Relaxed structures: Fm-3m PrH2(111) on Fm-3m CaO(100)

7 cells of PrH2(111) on 8 of CaO(100), with [1-21] along [011]; the film is strained by −0.1% and −1.1% in the plane and +0.4% along its normal. The learned potential PET-MAD placed the film on the substrate, for up to three pairs of terminations. DFT then relaxed up to 6 Å on each side of the interface, with the rest of the substrate held and the rest of the film rigid, and the same atoms of each slab alone.

The interface (64 Ca, 56 H, 64 O and 28 Pr atoms), relaxed in r2SCAN+rVV10:
212
Lattice="-6.7783 0 0 -3.3892 -13.5567 0 0 0 44.8" pbc="T T F"
Ca -8.472 -11.865 7.156
Ca -5.083 -11.865 7.156
O -6.779 -10.171 7.187
O -3.39 -10.171 7.187
Ca -8.472 -8.476 7.156
Ca -5.083 -8.476 7.156
O -6.779 -6.781 7.187
O -3.39 -6.781 7.187
Ca -5.083 -5.087 7.156
Ca -1.694 -5.087 7.156
O -6.779 -3.392 7.187
O -3.39 -3.392 7.187
Ca -5.083 -1.698 7.156
Ca -1.694 -1.698 7.156
O -3.39 -0.003 7.187
O -0.001 -0.003 7.187
O -8.474 -11.862 9.531
O -5.085 -11.862 9.531
Ca -6.778 -10.169 9.522
Ca -3.389 -10.169 9.522
O -8.474 -8.473 9.531
O -5.085 -8.473 9.531
Ca -6.778 -6.779 9.522
Ca -3.389 -6.779 9.522
O -5.085 -5.084 9.531
O -1.695 -5.084 9.531
Ca -6.778 -3.39 9.522
Ca -3.389 -3.39 9.522
O -5.085 -1.695 9.531
O -1.695 -1.695 9.531
Ca -6.778 -0.001 9.522
Ca -3.389 -0.001 9.522
Ca -8.473 -11.862 11.913
Ca -5.084 -11.862 11.913
O -6.778 -10.167 11.913
O -3.389 -10.167 11.913
Ca -8.473 -8.473 11.913
Ca -5.084 -8.473 11.913
O -6.778 -6.778 11.913
O -3.389 -6.778 11.913
Ca -5.084 -5.084 11.913
Ca -1.695 -5.084 11.913
O -6.778 -3.389 11.913
O -3.389 -3.389 11.913
Ca -5.084 -1.695 11.913
Ca -1.695 -1.695 11.913
O -3.389 0 11.913
O 0 0 11.913
O -8.473 -11.862 14.31
O -5.084 -11.862 14.31
Ca -6.778 -10.167 14.31
Ca -3.389 -10.167 14.31
O -8.473 -8.473 14.31
O -5.084 -8.473 14.31
Ca -6.778 -6.778 14.31
Ca -3.389 -6.778 14.31
O -5.084 -5.084 14.31
O -1.695 -5.084 14.31
Ca -6.778 -3.389 14.31
Ca -3.389 -3.389 14.31
O -5.084 -1.695 14.31
O -1.695 -1.695 14.31
Ca -3.389 0 14.31
Ca 0 0 14.31
Ca -8.473 -11.862 16.706
Ca -5.084 -11.862 16.706
O -6.778 -10.167 16.706
O -3.389 -10.167 16.706
Ca -8.473 -8.473 16.706
Ca -5.084 -8.473 16.706
O -6.778 -6.778 16.706
O -3.389 -6.778 16.706
Ca -5.084 -5.084 16.706
Ca -1.695 -5.084 16.706
O -6.778 -3.389 16.706
O -3.389 -3.389 16.706
Ca -5.084 -1.695 16.706
Ca -1.695 -1.695 16.706
O -3.389 0 16.706
O 0 0 16.706
O -8.473 -11.862 19.103
O -5.084 -11.862 19.103
Ca -6.778 -10.167 19.103
Ca -3.389 -10.167 19.103
O -8.473 -8.473 19.103
O -5.084 -8.473 19.103
Ca -6.778 -6.778 19.103
Ca -3.389 -6.778 19.103
O -5.084 -5.084 19.103
O -1.695 -5.084 19.103
Ca -6.778 -3.389 19.103
Ca -3.389 -3.389 19.103
O -5.084 -1.695 19.103
O -1.695 -1.695 19.103
Ca -3.389 0 19.103
Ca 0 0 19.103
O -6.755 -13.553 21.476
Ca -8.472 -11.868 21.492
Ca -5.087 -11.854 21.499
O -6.77 -10.162 21.496
O -3.398 -10.174 21.507
Ca -8.474 -8.482 21.506
Ca -5.084 -8.464 21.505
O -6.79 -6.772 21.508
O -3.378 -6.784 21.492
Ca -5.082 -5.079 21.488
Ca -1.698 -5.091 21.496
O -6.805 -3.386 21.508
O -3.364 -3.392 21.473
Ca -5.081 -1.695 21.477
Ca -1.701 -1.694 21.486
O -0.025 -0.004 21.509
O -5.054 -1.703 23.749
Ca -6.785 -13.549 23.84
O -8.463 -11.935 23.8
O -5.069 -5.019 23.786
Ca -3.396 -3.394 23.837
Ca -3.384 -10.215 23.879
Ca -6.78 -10.135 23.866
O -8.482 -8.552 23.891
O -5.09 -8.391 23.874
Ca -3.392 -6.805 23.861
Ca -6.773 -6.73 23.88
Ca -6.776 -3.366 23.864
Ca -6.774 -0.033 23.869
O -5.099 -11.811 23.958
O -1.71 -5.126 23.962
O -1.711 -1.69 23.975
H -6.493 -13.325 26.104
H -3.04 -11.204 26.101
H -6.461 -9.514 26.107
H -3.078 -7.35 26.107
H -6.426 -5.646 26.1
H -3.106 -3.548 26.102
H -6.41 -1.631 26.106
Pr -5.251 -11.418 26.849
Pr -1.859 -5.449 26.838
Pr -1.852 -1.658 26.813
Pr -8.652 -9.294 26.927
Pr -5.265 -7.559 26.943
Pr -8.659 -13.215 26.997
Pr -5.27 -3.624 26.999
H -4.134 -13.303 27.64
H -7.521 -11.28 27.643
H -4.128 -9.465 27.643
H -7.518 -7.395 27.643
H -4.136 -5.569 27.642
H -7.523 -3.563 27.639
H -4.147 -1.645 27.645
H -5.266 -11.353 29.227
H -8.653 -9.38 29.249
H -1.878 -5.51 29.225
H -1.88 -1.654 29.221
H -8.656 -13.264 29.272
H -5.265 -7.481 29.254
H -5.267 -3.596 29.272
Pr -4.137 -13.283 30.062
Pr -7.51 -11.316 30.06
Pr -4.127 -9.423 30.059
Pr -7.519 -7.44 30.06
Pr -4.121 -5.543 30.059
Pr -7.527 -3.582 30.062
Pr -4.121 -1.651 30.062
H -6.386 -13.266 30.896
H -2.989 -11.344 30.901
H -6.381 -9.387 30.898
H -2.993 -7.472 30.898
H -6.378 -5.517 30.901
H -2.997 -3.592 30.895
H -6.379 -1.652 30.903
H -4.134 -13.271 32.415
H -7.523 -11.334 32.415
H -4.134 -9.397 32.415
H -7.523 -7.461 32.415
H -4.134 -5.524 32.415
H -7.523 -3.587 32.415
H -4.134 -1.651 32.415
Pr -6.383 -13.272 33.285
Pr -2.994 -11.335 33.285
Pr -6.383 -9.399 33.285
Pr -2.994 -7.462 33.285
Pr -6.383 -5.525 33.285
Pr -2.994 -3.589 33.285
Pr -6.383 -1.652 33.285
H -8.636 -13.269 34.179
H -5.247 -11.333 34.179
H -8.636 -9.396 34.179
H -5.247 -7.459 34.179
H -1.857 -5.523 34.179
H -5.247 -3.586 34.179
H -1.857 -1.649 34.179
H -6.387 -13.271 35.727
H -2.998 -11.334 35.727
H -6.387 -9.398 35.727
H -2.998 -7.461 35.727
H -6.387 -5.524 35.727
H -2.998 -3.588 35.727
H -6.387 -1.651 35.727
Pr -8.633 -13.271 36.519
Pr -5.244 -11.335 36.519
Pr -8.633 -9.398 36.519
Pr -5.244 -7.461 36.519
Pr -1.855 -5.524 36.519
Pr -5.244 -3.588 36.519
Pr -1.855 -1.651 36.519
H -4.107 -13.267 37.48
H -7.496 -11.331 37.48
H -4.107 -9.394 37.48
H -7.496 -7.457 37.48
H -4.107 -5.521 37.48
H -7.496 -3.584 37.48
H -4.107 -1.647 37.48

The strained slab of Fm-3m PrH2(111) alone (56 H and 28 Pr atoms), relaxed in r2SCAN+rVV10:
84
Lattice="-6.7783 0 0 -3.3892 -13.5567 0 0 0 25.6" pbc="T T F"
H -6.408 -13.27 7.131
H -3.019 -11.334 7.131
H -6.408 -9.397 7.131
H -3.019 -7.46 7.131
H -6.408 -5.524 7.131
H -3.019 -3.587 7.131
H -6.408 -1.65 7.131
Pr -8.66 -13.27 8.089
Pr -5.271 -11.333 8.089
Pr -8.66 -9.396 8.089
Pr -5.271 -7.46 8.089
Pr -1.882 -5.523 8.089
Pr -5.271 -3.586 8.089
Pr -1.882 -1.65 8.089
H -4.133 -13.271 8.797
H -7.522 -11.334 8.797
H -4.133 -9.397 8.797
H -7.522 -7.461 8.797
H -4.133 -5.524 8.797
H -7.522 -3.587 8.797
H -4.133 -1.651 8.797
H -8.654 -13.272 10.384
H -5.265 -11.335 10.385
H -8.654 -9.399 10.384
H -5.265 -7.462 10.384
H -1.876 -5.525 10.384
H -5.265 -3.589 10.384
H -1.876 -1.652 10.384
Pr -4.126 -13.272 11.217
Pr -7.516 -11.335 11.217
Pr -4.127 -9.399 11.217
Pr -7.516 -7.462 11.217
Pr -4.126 -5.525 11.217
Pr -7.516 -3.589 11.217
Pr -4.126 -1.652 11.217
H -6.378 -13.271 12.055
H -2.989 -11.334 12.055
H -6.378 -9.398 12.055
H -2.989 -7.461 12.055
H -6.378 -5.524 12.055
H -2.989 -3.588 12.055
H -6.378 -1.651 12.055
H -4.127 -13.27 13.58
H -7.517 -11.333 13.58
H -4.127 -9.397 13.58
H -7.517 -7.46 13.58
H -4.127 -5.523 13.58
H -7.517 -3.587 13.58
H -4.127 -1.65 13.58
Pr -6.377 -13.271 14.45
Pr -2.987 -11.335 14.45
Pr -6.377 -9.398 14.45
Pr -2.987 -7.461 14.45
Pr -6.377 -5.524 14.45
Pr -2.987 -3.588 14.45
Pr -6.377 -1.651 14.45
H -8.629 -13.269 15.344
H -5.24 -11.332 15.344
H -8.629 -9.395 15.344
H -5.24 -7.459 15.344
H -1.851 -5.522 15.344
H -5.24 -3.585 15.344
H -1.851 -1.649 15.344
H -6.38 -13.27 16.892
H -2.991 -11.334 16.892
H -6.38 -9.397 16.892
H -2.991 -7.46 16.892
H -6.38 -5.524 16.892
H -2.991 -3.587 16.892
H -6.38 -1.65 16.892
Pr -8.626 -13.271 17.684
Pr -5.237 -11.334 17.684
Pr -8.626 -9.397 17.684
Pr -5.237 -7.46 17.684
Pr -1.848 -5.524 17.684
Pr -5.237 -3.587 17.684
Pr -1.848 -1.651 17.684
H -4.1 -13.267 18.645
H -7.489 -11.33 18.645
H -4.1 -9.393 18.645
H -7.489 -7.457 18.645
H -4.1 -5.52 18.645
H -7.489 -3.583 18.645
H -4.1 -1.647 18.645
